Relaxed crystal structures

LiMnSb (P4/nmm), relaxed in r2SCANh:
{"group": "P4/nmm", "origin": 2, "cell": {"a": 4.318, "c": 6.971}, "sites": [["Li", "2c", 0.25, 0.25, 0.3432], ["Mn", "2a", 0.75, 0.25, 0], ["Sb", "2c", 0.25, 0.25, 0.7515]]}

KCrSb (P4/nmm), relaxed in r2SCAN+rVV10:
{"group": "P4/nmm", "origin": 2, "cell": {"a": 4.758, "c": 7.827}, "sites": [["K", "2c", 0.25, 0.25, 0.3465], ["Cr", "2a", 0.75, 0.25, 0], ["Sb", "2c", 0.25, 0.25, 0.8146]]}

CaCrSb (P4/nmm), relaxed in r2SCANh:
{"group": "P4/nmm", "origin": 2, "cell": {"a": 4.525, "c": 7.326}, "sites": [["Ca", "2c", 0.25, 0.25, 0.3201], ["Cr", "2a", 0.75, 0.25, 0], ["Sb", "2c", 0.25, 0.25, 0.7629]]}

CaCrSb (Pnma), relaxed in r2SCAN+rVV10:
{"group": "Pnma", "cell": {"a": 7.618, "b": 4.53, "c": 8.42}, "sites": [["Ca", "4c", 0.0237, 0.25, 0.6852], ["Cr", "4c", 0.1237, 0.25, 0.0529], ["Sb", "4c", 0.262, 0.25, 0.3783]]}

CaCrSb (P-62m), relaxed in r2SCAN+rVV10:
{"group": "P-62m", "cell": {"a": 7.448, "c": 4.514}, "sites": [["Ca", "3g", 0.5786, 0, 0.5], ["Cr", "3f", 0.2363, 0, 0], ["Sb", "1b", 0, 0, 0.5], ["Sb", "2c", "1/3", "2/3", 0]]}

Ca11Sb10 (I4/mmm), no spin, relaxed in r2SCAN+rVV10:
{"group": "I4/mmm", "cell": {"a": 11.942, "c": 17.293}, "sites": [["Ca", "16n", 0, 0.2517, 0.311], ["Ca", "16n", 0, 0.339, 0.1035], ["Ca", "4e", 0, 0, 0.1642], ["Ca", "8h", 0.3354, 0.3354, 0], ["Sb", "8j", 0.1516, 0.5, 0], ["Sb", "4e", 0, 0, 0.3719], ["Sb", "4d", 0, 0.5, 0.25], ["Sb", "8h", 0.1249, 0.1249, 0], ["Sb", "16m", 0.2068, 0.2068, 0.1763]]}
